Relaxed structures: amorphous SiO2/HfO2 with an oxide layer of 75% Ba and 25% Pa

Each slab has the added oxide between SiO2 below and HfO2 above. Learned potentials melted, quenched and relaxed it. DFT then relaxed only its middle, for up to 12 steps.

A slab (Ba6Hf24O107Pa2Si24), relaxed in r2SCAN:
163
Lattice="10.5 0 0 0 10.5 0 0 0 30" pbc="T T F"
O 0.076 7.246 5.301
O 2.615 6.814 5.477
O 7.717 6.801 5.83
O 3.907 4.44 5.882
O 1.752 9.341 5.943
O 5.443 2.107 5.968
O 6.523 4.466 6.019
O 3.986 0.092 6.127
O 5.176 6.732 6.12
Si 1.427 7.761 6.053
Si 9.23 7.217 6.23
Si 3.738 6.014 6.31
O 6.92 10.473 6.313
Si 5.208 3.607 6.445
O 9.103 8.836 6.416
Si 5.449 0.635 6.647
Si 6.545 5.991 6.586
Si 2.524 10.424 6.875
O 1.488 1.186 7.101
Si 8.323 10.082 7.084
O 9.348 0.839 7.286
O 10.342 3.313 7.315
O 9.539 5.99 7.274
O 1.266 7.563 7.669
Si 0.108 1.765 7.795
O 3.376 6.123 7.895
O 5.057 3.62 8.061
Si 10.142 4.735 8.095
O 6.45 5.825 8.237
O 5.37 0.556 8.267
O 2.964 9.984 8.394
O 7.96 9.428 8.51
O 1.083 5.178 8.706
Si 2.001 6.512 8.666
Si 5.653 4.68 9.124
Si 4.172 0.146 9.272
O 0.704 2.007 9.284
O 9.143 4.626 9.338
O 6.772 3.744 9.915
Si 8.45 9.698 10.042
O 3.318 1.303 10.088
O 2.278 7.169 10.074
O 9.239 0.611 10.245
O 4.575 5.047 10.262
Si 1.914 2.093 10.382
O 4.739 9.629 10.391
Si 8.199 4.192 10.531
O 9.48 8.539 10.503
O 2.398 3.587 10.673
O 7.175 9.829 11.024
O 8.97 2.978 11.274
O 6.181 7.442 11.289
Si 9.804 1.583 11.431
Si 3.55 4.474 11.411
Si 5.788 9.014 11.491
O 0.94 1.58 11.622
O 7.835 5.315 11.617
Si 2.138 7.113 11.709
O 0.502 6.955 11.992
Si 9.848 8.065 12.028
O 2.806 5.685 12.136
Si 7.171 6.622 12.325
O 2.738 8.349 12.438
O 4.331 3.546 12.492
Ba 6.516 1.488 12.684
O 8.463 7.559 12.668
O 9.186 1.143 12.855
O 10.276 9.304 12.985
O 5.552 9.475 13.011
O 6.496 6.404 13.732
Si 9.527 10.434 13.944
Si 4.277 3.391 14.182
Ba 2.49 10.057 14.209
O 8.044 10.087 14.45
O 3.319 2.157 14.608
O 5.81 2.929 14.552
O 3.891 4.815 14.839
O 0.103 0.389 14.988
Pa 6.772 8.383 15.149
O 8.393 7.421 15.685
Ba 7.369 4.727 15.826
O 5.709 6.839 16.202
Ba 0.136 6.493 16.584
O 2.507 7.591 16.596
Ba 0.836 2.089 16.685
Pa 3.948 5.907 16.73
O 5.971 9.566 16.687
Ba 4.747 1.523 16.794
O 2.512 10.443 16.812
O 9.534 4.111 17.157
O 2.251 4.669 17.177
O 5.319 4.191 17.254
Hf 2.533 9 18.105
O 4.322 7.92 18.45
O 0.465 8.363 18.551
O 0.017 0.495 18.669
O 7.684 8.151 18.718
O 7.516 0.189 18.849
O 7.451 2.954 18.791
O 7.501 5.445 18.886
Hf 5.925 9.305 18.914
O 4.157 10.447 18.888
O 4.031 5.454 19.011
O 0.455 5.631 18.978
Hf 9.225 4.153 19.137
O 3.484 2.775 19.18
Hf 5.849 4.196 19.235
Hf 2.207 4.372 19.171
Hf 9.249 9.456 19.163
O 0.721 3.055 19.275
O 2.387 8.046 20.221
Hf 4.064 1.281 20.406
Hf 0.335 1.432 20.39
Hf 7.449 1.569 20.353
Hf 7.604 6.84 20.374
Hf 0.602 7.019 20.389
Hf 4.1 6.953 20.393
O 5.681 2.653 20.54
O 5.835 8.012 20.52
O 9.168 2.673 20.601
O 9.351 8.036 20.628
O 5.816 0.15 20.834
O 2.188 0.59 20.847
O 9.226 0.144 20.876
O 2.257 5.503 20.886
O 5.797 5.496 20.866
O 9.218 5.486 20.854
O 0.508 1.422 22.534
O 3.999 1.422 22.534
O 7.505 1.417 22.532
O 0.512 6.67 22.515
O 3.995 6.67 22.517
O 7.505 6.664 22.513
O 0.507 4.14 22.727
O 4.007 4.141 22.727
O 7.506 4.135 22.718
O 0.51 9.394 22.717
O 4.005 9.394 22.717
O 7.507 9.39 22.711
Hf 2.257 0.013 23.015
Hf 5.757 0.008 23.009
Hf 9.258 0.007 23.01
Hf 2.256 5.257 23.006
Hf 5.757 5.252 23.001
Hf 9.257 5.251 23.001
Hf 0.507 2.67 24.122
Hf 4.006 2.671 24.121
Hf 7.507 2.668 24.117
Hf 0.509 7.917 24.102
Hf 4.005 7.919 24.102
Hf 7.507 7.916 24.097
O 2.256 1.375 24.497
O 5.757 1.372 24.487
O 9.256 1.37 24.489
O 2.257 3.82 24.54
O 5.76 3.817 24.54
O 9.253 3.815 24.539
O 2.255 6.625 24.48
O 5.755 6.623 24.468
O 9.258 6.62 24.469
O 2.257 9.067 24.534
O 5.759 9.063 24.529
O 9.255 9.061 24.527

A slab (Ba6Hf24O107Pa2Si24), relaxed in r2SCAN:
163
Lattice="10.5 0 0 0 10.5 0 0 0 30" pbc="T T F"
O 3.533 9.895 5.341
O 1.272 0.677 5.43
O 3.287 2.171 5.397
O 3.229 7.18 5.691
O 9.991 2.781 5.784
Si 2.821 0.724 5.944
O 2.45 4.68 5.908
O 9.232 0.253 6.133
O 5.011 3.895 6.085
Si 0.002 1.269 6.191
O 7.404 2.807 6.24
Si 3.462 3.5 6.304
Si 3.416 8.642 6.372
Si 2.376 6.126 6.602
Si 8.826 3.444 6.712
O 8.62 5.064 6.811
O 0.836 6.633 6.764
Si 6.089 3.212 7.088
O 1.993 8.897 7.168
O 4.726 8.61 7.305
O 7.237 9.408 7.259
Si 8.752 9.887 7.433
O 6.768 6.92 7.504
O 3.221 0.674 7.55
O 9.786 8.64 7.605
Si 0.744 7.982 7.694
O 0.48 1.343 7.751
O 5.498 1.942 7.91
O 3.233 3.182 7.903
Si 7.53 5.58 7.927
Si 6.188 8.374 7.923
O 6.457 4.384 8.139
O 3.021 6.167 8.117
O 9.069 2.975 8.254
Si 3.953 1.817 8.452
O 8.807 0.345 8.752
Si 9.789 1.639 8.811
O 1.151 7.662 9.244
O 8.082 5.763 9.456
O 6.119 8.426 9.535
Si 2.526 6.74 9.575
O 3.668 1.595 9.958
O 3.591 7.907 10.09
O 0.009 1.804 10.233
Ba 2.071 10.226 10.432
O 2.215 5.646 10.637
Si 5.011 8.465 10.721
Si 7.568 5.286 10.93
O 7.997 3.767 11.248
O 5.929 5.307 11.21
O 4.766 9.991 11.151
O 6.36 1.706 11.543
Ba 3.535 3.519 11.53
Si 0.048 1.87 11.931
O 8.255 6.344 11.972
O 5.373 7.646 12.047
Si 5.365 0.591 12.28
O 8.983 1.686 12.349
Si 7.6 2.52 12.252
O 0.879 0.576 12.388
O 0.83 3.187 12.443
Si 5.325 6.098 12.555
Ba 0.767 5.811 12.811
O 4.088 1.309 12.903
O 3.925 5.593 13.082
O 6.361 10.218 13.2
Si 7.981 6.396 13.627
O 7.145 2.951 13.728
O 6.405 5.906 13.768
O 9.102 5.473 14.267
O 8.003 7.873 14.262
Ba 2.09 1.498 14.605
O 1.587 7.325 14.775
Hf 7 9.518 14.913
O 2.775 9.734 15.566
O 5.803 0.677 15.717
O 4.638 3.381 15.771
Ba 4.138 6.161 15.805
O 8.67 10.19 15.759
Pa 6.684 2.791 15.876
Si 1.774 8.479 15.88
O 5.564 8.569 15.942
O 0.243 8.893 16.409
Ba 9.672 6.426 16.538
Hf 4.551 10.062 16.836
O 0.436 0.92 16.95
O 7.355 4.592 16.901
Si 9.845 10.222 16.882
O 3.416 1.475 17.032
O 7.826 1.722 17.091
O 2.534 7.805 17.14
O 2.855 4.29 17.201
Si 3.97 3.053 17.324
O 5.503 2.962 18.088
O 9.048 10.07 18.377
O 5.939 10.243 18.388
O 3.493 9.749 18.709
Pa 1.866 1.08 18.818
O 0.797 3.005 18.799
O 8.626 6.146 18.813
O 0.883 6.293 18.755
Hf 7.485 4.563 18.938
O 0.973 9.65 18.92
Hf 7.519 0.932 18.956
O 3.315 2.872 19.004
O 3.53 6.301 18.981
O 8.413 2.828 19.168
Hf 2.112 4.674 19.208
Hf 2.159 7.959 19.172
O 5.864 4.721 20.116
O 5.851 8.104 20.183
Hf 4.865 9.864 20.257
O 5.979 1.233 20.393
Hf 4.747 2.828 20.407
Hf 10.005 2.939 20.428
Hf 9.915 6.364 20.389
Hf 9.959 9.661 20.402
O 0.569 1.103 20.501
Hf 4.82 6.485 20.469
O 0.637 4.63 20.683
O 0.708 7.967 20.652
O 8.576 0.794 20.753
O 3.419 1.067 20.755
O 3.4 8.145 20.834
O 3.384 4.537 20.876
O 8.607 4.616 20.874
O 8.717 8.106 20.852
O 4.544 2.823 22.486
O 9.796 2.817 22.502
O 4.545 6.324 22.482
O 9.796 6.319 22.503
O 4.543 9.825 22.485
O 9.794 9.816 22.5
O 2.018 2.823 22.684
O 7.27 2.825 22.691
O 2.015 6.322 22.679
O 7.272 6.327 22.691
O 2.016 9.819 22.681
O 7.268 9.829 22.692
Hf 3.135 1.072 22.967
Hf 8.386 1.075 22.986
Hf 3.134 4.574 22.966
Hf 8.387 4.575 22.987
Hf 3.134 8.072 22.964
Hf 8.386 8.078 22.985
Hf 0.555 2.819 24.081
Hf 5.796 2.826 24.074
Hf 0.554 6.32 24.081
Hf 5.796 6.327 24.071
Hf 0.554 9.818 24.079
Hf 5.795 9.828 24.074
O 4.505 1.079 24.442
O 4.503 4.58 24.441
O 4.503 8.077 24.438
O 1.705 1.069 24.498
O 6.946 1.079 24.509
O 9.763 1.069 24.455
O 1.702 4.574 24.499
O 6.943 4.577 24.503
O 9.759 4.568 24.459
O 1.703 8.067 24.499
O 6.943 8.078 24.505
O 9.759 8.076 24.458

A slab (Ba6Hf24O107Pa2Si24), relaxed in r2SCAN:
163
Lattice="10.5 0 0 0 10.5 0 0 0 30" pbc="T T F"
O 6.418 1.572 5.496
O 6.151 4.342 5.521
O 4.098 6.416 5.497
O 1.29 6.825 5.541
O 9.166 7.465 5.641
O 8.534 3.008 5.668
O 7.341 9.453 5.802
O 0.769 2.7 6.067
Si 6.956 3.012 6.065
O 10.021 4.987 6.13
Si 5.498 5.743 6.129
O 6.619 6.899 6.073
O 4.811 10.078 6.061
Si 2.75 7.057 6.236
Si 6.309 0.128 6.255
Si 10.364 6.546 6.271
Si 7.791 7.989 6.355
O 2.642 0.963 6.526
Si 9.867 3.431 6.476
O 2.774 8.665 6.467
Si 3.431 10.082 6.889
Si 2.055 2.389 7.024
O 3.116 3.634 7.044
O 5.06 5.32 7.635
O 2.64 6.227 7.63
O 6.863 2.955 7.698
O 6.517 0.387 7.84
O 10.346 6.828 7.882
Si 3.524 4.917 7.988
O 8.091 8.083 7.963
O 9.66 3.035 8.051
O 3.594 10.123 8.496
O 1.585 2.335 8.582
Si 6.589 1.735 8.725
Si 9.029 7.041 8.802
O 8.13 5.674 8.976
O 5.052 2.129 9.187
Si 0.13 2.572 9.24
O 3.574 4.426 9.547
O 10.044 1.219 9.898
Si 3.251 9.426 9.931
O 1.717 8.886 9.954
O 7.363 1.37 10.068
Si 4.701 3.368 10.146
O 9.663 7.866 10.096
O 4.252 8.129 10.139
O 0.196 3.766 10.327
O 6.084 4.2 10.372
Si 7.302 5.306 10.379
O 6.488 9.318 10.665
O 6.559 6.689 10.777
O 3.515 0.09 11.048
Si 0.449 8.54 10.98
Si 5.597 7.999 11.116
Si 6.927 0.253 11.203
Si 9.712 0.819 11.446
O 8.367 4.561 11.4
O 4.076 2.748 11.509
O 0.153 10.031 11.697
Si 9.861 3.875 11.75
Ba 2.443 5.763 11.889
O 8.313 0.163 12.009
O 5.795 0.928 12.132
Si 4.141 1.159 12.109
O 0.861 7.57 12.138
O 9.706 2.271 12.214
O 5.114 7.965 12.603
O 0.218 4.659 12.786
O 3.651 1.121 13.592
Ba 6.541 3.243 13.842
O 2.882 4.947 14.173
O 8.277 4.956 14.842
Ba 5.019 8.757 14.967
Ba 9.299 9.484 15.007
O 7.776 1.515 15.065
O 5.328 5.71 15.108
Ba 0.374 4.917 15.317
Si 3.764 5.386 15.423
O 1.531 9.512 15.641
O 7.385 7.781 15.709
Ba 2.591 1.388 15.93
O 3.11 6.76 16.084
Pa 7.256 5.842 16.322
O 3.711 4.071 16.457
O 4.537 0.04 16.746
O 6.635 3.693 16.749
O 0.066 7.116 16.786
Hf 8.109 2.049 16.873
Hf 1.8 8.133 16.878
O 9.751 3.282 17.02
O 9.24 0.359 17.076
O 5.74 5.775 18.052
O 6.536 1.564 18.286
O 1.06 1.876 18.283
Pa 4.841 3.752 18.276
O 8.367 5.799 18.383
O 3.207 8.522 18.422
O 0.726 8.931 18.509
O 3.732 1.907 18.583
Si 10.493 3.177 18.588
O 0.441 4.858 18.58
Hf 4.952 0.149 18.654
O 5.829 8.781 18.663
O 3.371 5.419 18.849
Hf 9.929 7.057 18.795
O 8.735 8.777 18.808
Hf 9.94 0.031 18.933
O 9.149 2.105 19.023
Hf 4.625 7.147 19.103
O 6.17 3.691 19.923
Hf 2.235 1.776 20.099
O 1.001 6.971 20.096
Hf 7.467 1.923 20.204
O 0.778 3.266 20.226
Hf 1.873 5.069 20.171
Hf 7.466 5.39 20.195
Hf 2.076 8.855 20.168
Hf 7.252 8.869 20.191
O 0.968 0.13 20.348
O 6.251 0.175 20.359
O 6.185 7.012 20.423
O 3.504 10.486 20.397
O 8.701 0.116 20.596
O 3.326 3.541 20.617
O 8.529 3.725 20.735
O 8.776 6.991 20.651
O 3.476 7.302 20.716
O 2.266 1.851 22.291
O 7.516 1.851 22.294
O 2.266 5.353 22.291
O 7.516 5.352 22.293
O 7.516 8.849 22.293
O 2.267 8.851 22.291
O 4.795 1.85 22.489
O 10.043 1.848 22.493
O 4.795 5.349 22.488
O 10.044 5.348 22.491
O 10.045 8.848 22.49
O 4.794 8.85 22.487
Hf 3.683 0.101 22.775
Hf 8.933 0.096 22.778
Hf 3.683 3.601 22.774
Hf 8.932 3.597 22.779
Hf 3.682 7.1 22.773
Hf 8.932 7.097 22.778
Hf 1.019 1.847 23.878
Hf 6.269 1.849 23.878
Hf 1.02 5.347 23.878
Hf 6.269 5.349 23.878
Hf 1.021 8.846 23.877
Hf 6.268 8.849 23.877
O 2.317 0.099 24.247
O 2.315 3.599 24.246
O 2.316 7.1 24.249
O 5.123 0.1 24.3
O 7.565 0.098 24.251
O 10.374 0.096 24.303
O 5.124 3.601 24.302
O 7.564 3.601 24.252
O 10.374 3.598 24.306
O 5.124 7.1 24.3
O 7.565 7.1 24.253
O 10.376 7.097 24.303

A slab (Ba6Hf24O107Pa2Si24), relaxed in r2SCAN:
163
Lattice="10.5 0 0 0 10.5 0 0 0 30" pbc="T T F"
O 2.559 4.74 5.397
O 4.433 6.752 5.411
O 5.259 4.156 5.467
O 10.474 4.151 5.734
Si 4.066 5.213 5.845
O 2.59 8.597 5.844
O 5.133 9.379 5.907
O 5.955 1.586 5.952
O 7.864 3.404 6.145
O 10.284 9.016 6.122
Si 4.122 8.143 6.25
Si 6.244 3.152 6.331
Si 1.242 4.993 6.349
O 0.971 6.608 6.38
O 7.634 10.082 6.408
Si 6.064 0.06 6.565
Si 1.165 8.214 6.551
Si 9.262 3.897 6.809
Si 8.955 9.348 7.047
O 3.843 5.244 7.444
O 9.126 5.378 7.451
O 8.441 7.936 7.621
O 4.256 7.725 7.848
O 5.896 3.523 7.877
O 1.379 4.453 7.9
O 9.848 2.943 8.024
O 5.434 0.229 8.065
O 1.408 8.662 8.084
O 6.817 6.023 8.225
Si 8.358 6.497 8.301
O 9.446 10.3 8.261
Si 3.867 6.323 8.638
Si 6.134 4.733 8.938
Si 0.545 3.571 8.998
O 0.789 1.216 9.208
O 3.523 1.165 9.546
O 2.545 6.658 9.484
Si 4.995 0.478 9.596
Si 9.839 0.569 9.602
O 4.834 5.484 9.649
Si 1.776 8.134 9.59
O 1.92 3.236 9.891
O 8.808 6.437 9.866
O 8.662 1.612 10.039
Si 2.098 1.636 10.11
O 6.956 4.108 10.149
O 10.15 4.227 10.166
O 6.053 1.491 10.278
O 0.469 7.863 10.443
O 2.678 9.124 10.453
O 5.071 9.674 10.532
O 10.043 10.204 10.93
Si 9.489 5.434 10.97
Si 7.436 1.381 11.079
O 1.696 1.242 11.593
Si 3.898 9.13 11.583
Si 7.003 4.14 11.786
Ba 3.37 5.083 11.948
O 7.666 10.484 11.883
O 0.102 6.01 11.997
O 8.375 4.978 12.059
Si 0.274 7.65 12.075
O 7.361 2.579 12.212
O 4.365 7.728 12.164
Si 9.19 9.933 12.303
O 9.236 8.27 12.362
O 5.819 4.857 12.509
O 3.744 2.541 12.636
O 3.597 10.344 12.668
Si 2.741 1.302 12.852
O 1.383 8.07 13.083
Ba 6.768 7.313 13.286
O 9.691 0.058 13.639
O 1.955 1.362 14.224
Ba 5.476 1.453 14.405
O 6.184 9.35 14.575
Ba 9.809 2.283 14.688
Ba 1.636 9.513 15.351
O 5.165 3.975 15.522
O 8.387 4.83 15.933
O 4.137 10.357 16.112
Ba 2.702 4.801 16.174
O 7.254 2.091 16.541
Pa 5.54 8.978 16.478
O 0.337 0.96 16.555
O 0.225 6.437 16.623
O 0.238 3.831 16.668
Hf 6.62 3.984 16.71
O 4.018 7.296 16.715
O 7.118 7.625 16.69
Si 9.757 5.135 16.775
O 6.183 5.373 18.236
Pa 0.435 1.83 18.295
O 2.513 3.063 18.256
O 9.201 5.512 18.344
O 5.688 0.271 18.426
O 5.64 2.925 18.373
O 2.013 8.293 18.383
O 9.02 0.383 18.482
O 2.334 0.512 18.508
O 8.998 2.952 18.462
O 2.2 5.722 18.519
O 9.224 8.105 18.512
Hf 7.432 1.644 18.703
Hf 7.454 7.067 18.657
Hf 3.703 7.17 18.726
O 5.598 8.036 18.684
Hf 0.421 7.035 18.765
Hf 3.987 1.71 18.854
O 0.509 3.278 20.013
Hf 2.28 4.334 19.984
Hf 9.14 4.287 20.044
Hf 5.747 4.355 20.001
Hf 9.178 9.587 20.013
Hf 2.075 9.673 20.016
Hf 5.676 9.565 20.096
O 7.436 8.475 20.212
O 3.795 8.562 20.233
O 3.987 3.196 20.296
O 7.378 3.16 20.257
O 4.055 5.766 20.321
O 0.426 8.481 20.297
O 0.414 0.529 20.386
O 7.497 5.745 20.418
O 0.372 5.771 20.415
O 7.362 0.49 20.47
O 4.011 0.554 20.493
O 2.191 4.638 22.12
O 5.693 4.639 22.12
O 9.194 4.638 22.119
O 2.193 9.887 22.122
O 5.691 9.888 22.122
O 9.195 9.888 22.122
O 2.193 1.913 22.314
O 5.693 1.914 22.316
O 9.19 1.914 22.314
O 2.192 7.165 22.312
O 5.693 7.165 22.315
O 9.192 7.164 22.314
Hf 0.441 0.799 22.604
Hf 3.942 0.798 22.605
Hf 7.441 0.799 22.605
Hf 0.441 6.049 22.602
Hf 3.942 6.05 22.602
Hf 7.442 6.05 22.603
Hf 2.193 3.385 23.703
Hf 5.693 3.385 23.703
Hf 9.192 3.385 23.703
Hf 2.192 8.634 23.704
Hf 5.693 8.635 23.705
Hf 9.194 8.635 23.705
O 0.442 2.238 24.126
O 3.942 2.238 24.129
O 7.442 2.237 24.132
O 0.441 4.679 24.077
O 3.941 4.679 24.077
O 7.444 4.678 24.076
O 0.443 7.487 24.128
O 3.941 7.487 24.129
O 7.443 7.486 24.131
O 0.443 9.929 24.079
O 3.942 9.929 24.08
O 7.442 9.928 24.079

A slab (Ba6Hf24O107Pa2Si24), relaxed in r2SCAN:
163
Lattice="10.5 0 0 0 10.5 0 0 0 30" pbc="T T F"
O 8.712 0.802 5.387
O 0.924 1.578 5.502
O 3.072 6.178 5.543
O 3.571 0.845 5.554
O 9.361 3.34 5.63
O 2.744 3.464 5.643
O 8.337 8.736 5.829
O 6.132 10.405 5.786
Si 9.87 1.815 5.967
O 0.664 5.128 5.951
O 8.807 6.131 6.039
O 4.128 8.732 6.013
Si 2.43 1.911 6.071
Si 7.721 10.218 6.131
Si 2.249 4.91 6.192
Si 4.583 10.281 6.312
Si 9.651 4.77 6.373
Si 3.612 7.319 6.599
Si 8.448 7.494 6.869
O 4.711 6.505 7.478
O 9.931 1.533 7.571
O 7.008 7.413 7.563
O 2.352 7.602 7.609
O 2.51 1.845 7.698
O 7.852 10.403 7.743
O 2.392 4.998 7.816
O 4.439 0.126 7.915
O 9.295 4.494 7.946
O 9.434 7.773 8.147
O 7.606 2.42 8.239
O 6.715 4.896 8.327
Si 6.062 6.389 8.338
Si 8.604 1.15 8.424
Si 2.115 6.365 8.648
Si 3.667 1.329 8.717
Si 7.96 3.932 8.698
O 0.951 9.419 9.039
O 4.771 2.489 9.093
Si 10.451 8.138 9.296
O 0.742 6.73 9.445
O 8.906 0.705 9.941
O 3.143 6.222 9.894
O 5.974 6.969 9.882
O 2.865 0.698 9.956
O 8.49 3.913 10.235
Si 1.792 10.022 10.322
O 9.614 8.647 10.616
Si 4.788 2.913 10.707
O 6.065 3.867 10.769
O 3.441 3.798 10.913
O 2.603 8.903 11.085
Si 9.569 10.243 11.059
Si 3.377 5.375 11.247
O 0.627 0.157 11.306
Ba 5.03 9.844 11.331
Si 7.477 4.142 11.498
Si 6.124 6.657 11.52
O 4.929 1.766 11.787
O 7.46 5.768 11.765
O 4.777 5.838 11.895
O 2.262 5.596 12.41
O 8.713 10.335 12.396
O 6.144 7.934 12.486
O 7.748 3.378 12.841
Ba 1.547 8.292 13.268
O 3.934 9.556 13.9
Si 8.744 10.482 14.026
Si 2.715 5.532 14.059
Ba 9.576 4.707 14.201
O 3.541 6.943 14.186
Ba 5.574 2.623 14.264
O 9.711 1.227 14.434
O 3.47 4.228 14.563
O 9.596 9.17 14.63
O 7.257 10.485 14.607
O 1.316 5.876 14.783
Pa 5.161 8.235 14.801
O 5.951 6.422 15.41
O 8.777 6.733 15.431
Si 9.56 2.005 15.916
Si 9.074 8.226 15.915
O 7.936 2.253 15.967
O 0.107 3.208 15.968
O 5.218 0.816 16.31
O 7.576 8.604 16.523
O 4.285 8.461 16.718
Ba 1.8 9.884 16.693
Hf 7.244 6.373 16.948
Pa 7.011 0.548 17.041
Ba 2.229 4.491 17.049
O 9.83 0.913 17.086
O 10.203 8.274 17.067
O 8.264 4.738 17.162
O 5.824 6.589 18.388
O 6.134 2.087 18.451
O 3.145 2.469 18.619
O 2.962 6.778 18.585
O 5.783 9.92 18.645
Hf 9.381 4.638 18.847
O 8.332 6.661 18.797
Hf 4.477 8.092 18.784
O 3.197 9.934 18.798
O 8.385 10.043 18.826
O 8.526 2.747 18.936
O 0.487 9.888 18.908
O 0.511 3.341 19.046
Hf 4.493 1.059 19.149
O 0.325 6.141 19.103
Hf 9.772 1.152 19.233
Hf 9.809 8.132 19.187
Hf 2.024 2.807 20.272
Hf 6.997 2.809 20.289
O 6.017 4.541 20.292
Hf 6.912 6.316 20.302
Hf 1.98 6.52 20.285
O 5.888 8.101 20.444
Hf 7.043 9.83 20.392
Hf 1.877 9.877 20.393
O 0.755 1.185 20.587
O 0.715 8.145 20.628
O 5.863 1.088 20.707
O 2.737 4.66 20.71
O 8.537 4.741 20.698
O 3.253 8.173 20.747
O 3.25 1.109 20.823
O 8.46 1.073 20.84
O 8.486 8.254 20.793
O 2.033 2.888 22.452
O 7.287 2.906 22.452
O 2.038 6.377 22.458
O 7.29 6.406 22.451
O 2.032 9.9 22.461
O 7.285 9.895 22.46
O 4.562 2.897 22.64
O 4.563 6.394 22.641
O 9.81 2.899 22.654
O 9.817 6.4 22.651
O 4.557 9.898 22.656
O 9.811 9.897 22.666
Hf 3.441 1.149 22.942
Hf 8.698 1.149 22.944
Hf 3.442 4.644 22.936
Hf 8.697 4.652 22.937
Hf 3.449 8.143 22.939
Hf 8.698 8.147 22.949
Hf 0.782 2.895 24.041
Hf 6.026 2.901 24.032
Hf 0.781 6.391 24.043
Hf 6.031 6.397 24.032
Hf 0.782 9.895 24.05
Hf 6.029 9.899 24.04
O 2.072 1.148 24.418
O 7.318 1.155 24.406
O 2.071 4.635 24.412
O 7.318 4.656 24.403
O 2.073 8.139 24.406
O 7.321 8.148 24.416
O 10.131 1.15 24.474
O 4.879 1.154 24.465
O 4.877 4.648 24.462
O 10.128 4.649 24.47
O 4.882 8.145 24.464
O 10.133 8.141 24.48

A slab (Ba6Hf24O107Pa2Si24), relaxed in r2SCAN:
163
Lattice="10.5 0 0 0 10.5 0 0 0 30" pbc="T T F"
O 4.519 5.859 5.387
O 6.736 7.377 5.526
O 4.384 8.617 5.488
O 4.951 3.143 5.721
O 5.227 0.574 5.923
O 8.844 5.83 5.864
Si 5.155 7.275 5.91
O 8.979 3.137 6.063
O 2.621 10.382 6.175
O 0.638 4.596 6.32
Si 4.517 4.554 6.378
Si 4.161 9.939 6.395
Si 8.043 7.101 6.46
O 9.036 8.365 6.522
O 8.569 0.456 6.569
O 1.422 2.11 6.63
Si 9.541 4.578 6.579
Si 5.426 1.963 6.738
Si 8.461 1.982 7.085
O 3.075 4.313 7.071
Si 1.598 0.597 7.211
Si 1.624 3.633 7.185
O 6.899 2.22 7.304
Si 9.264 9.726 7.359
O 0.322 10.137 7.404
O 5.689 4.797 7.484
O 5.017 7.252 7.536
O 7.51 6.721 7.958
O 4.37 9.854 8.034
O 4.508 1.939 8.092
O 9.303 4.631 8.213
Si 6.006 6.187 8.257
O 9.339 2.092 8.466
O 2.257 0.732 8.69
O 1.1 3.578 8.738
O 8.564 9.489 8.826
Si 3.866 0.668 8.876
Si 10.008 3.449 9.098
O 5.825 5.902 9.838
O 4.2 0.963 10.405
Si 8.923 9.325 10.389
O 9.78 3.512 10.678
O 10.333 8.612 10.736
O 7.561 8.553 10.841
O 4.759 3.686 10.924
O 8.826 0.323 11.023
Si 5.204 5.258 11.196
O 6.452 1.649 11.384
Si 4.889 2.06 11.424
Ba 2.006 4.304 11.386
O 3.936 6.255 11.556
O 2.479 8.489 11.651
Si 0.833 8.037 11.976
Si 7.75 0.951 12.062
O 0.873 6.446 12.054
O 5.199 8.488 12.102
Si 9.447 3.478 12.346
Si 3.757 7.722 12.314
Si 6.807 8.636 12.257
O 6.126 5.3 12.498
O 8.65 4.883 12.613
O 8.559 2.166 12.75
O 4.046 1.914 12.764
O 7.208 10.112 12.914
O 0.345 3.46 13.065
O 7.497 7.401 13.062
Si 7.467 5.752 13.3
O 0.431 8.787 13.33
O 3.224 4.515 13.659
O 3.464 7.811 13.925
Ba 2.371 10.413 14.072
O 6.33 3.125 14.35
Pa 4.413 3.263 14.672
Ba 0.986 5.461 14.709
O 7.62 5.696 14.891
Ba 8.978 8.414 15.171
O 5.528 7.385 15.492
Si 3.973 7.749 15.541
O 4.489 1.363 15.746
O 9.217 0.34 15.778
O 1.295 1.062 16
O 3.074 6.561 16.196
O 3.708 9.164 16.307
Ba 7.542 2.061 16.365
O 2.691 3.582 16.364
O 5.127 4.66 16.485
Si 0.059 0.161 16.63
O 10.335 3.366 16.61
Hf 6.63 6.091 16.604
O 0.487 9.13 16.649
O 10.069 6.285 16.683
O 6.434 10.1 17.218
Hf 4.596 0.332 17.417
Hf 1.389 2.444 17.477
O 7.619 4.62 17.533
O 7.66 7.564 17.55
Hf 9.543 4.77 17.718
Pa 3.499 5.052 17.773
O 10.433 0.864 18.16
O 2.822 1.197 18.459
O 5.628 1.881 18.461
O 5.105 6.724 18.478
O 1.768 4.022 18.808
O 2.269 6.565 18.821
Ba 10.294 8.081 18.844
Hf 6.821 8.874 18.77
O 4.859 9.492 19.156
O 9.203 2.993 19.283
Hf 3.488 8.075 19.389
O 8.357 9.921 19.413
O 9.897 5.548 19.556
O 4.542 4.363 19.678
O 2.133 9.357 19.943
Hf 9.195 1.117 20.017
Hf 5.682 2.668 20.197
Hf 2.341 0.746 20.386
Hf 5.763 5.961 20.406
Hf 1.499 5.412 20.549
O 7.066 7.418 20.48
O 6.999 4.399 20.585
O 0.516 1.372 20.834
Hf 9.059 4.301 20.834
O 3.99 1.822 20.942
O 7.49 1.858 20.919
O 4.002 7.016 20.936
O 0.667 7.078 21.027
O 0.448 4.026 21.368
O 2.201 0.514 22.585
O 5.693 0.512 22.586
O 9.188 0.512 22.587
O 2.198 5.771 22.56
O 5.691 5.766 22.564
O 9.19 5.767 22.561
O 2.198 3.041 22.77
O 5.693 3.039 22.78
O 9.194 3.038 22.775
O 2.2 8.297 22.758
O 5.703 8.295 22.761
O 9.198 8.296 22.759
Hf 0.448 7.181 23.038
Hf 3.949 7.178 23.04
Hf 7.448 7.177 23.042
Hf 0.446 1.926 23.067
Hf 3.945 1.923 23.072
Hf 7.443 1.925 23.073
Hf 2.197 4.519 24.149
Hf 5.693 4.519 24.156
Hf 9.195 4.519 24.151
Hf 2.201 9.757 24.162
Hf 5.7 9.757 24.165
Hf 9.198 9.756 24.164
O 0.447 0.552 24.537
O 3.947 0.551 24.546
O 7.443 0.553 24.548
O 0.445 5.811 24.51
O 3.943 5.811 24.517
O 7.443 5.811 24.519
O 0.448 3.371 24.585
O 3.942 3.369 24.592
O 7.446 3.371 24.591
O 0.45 8.608 24.576
O 3.951 8.607 24.576
O 7.452 8.608 24.581
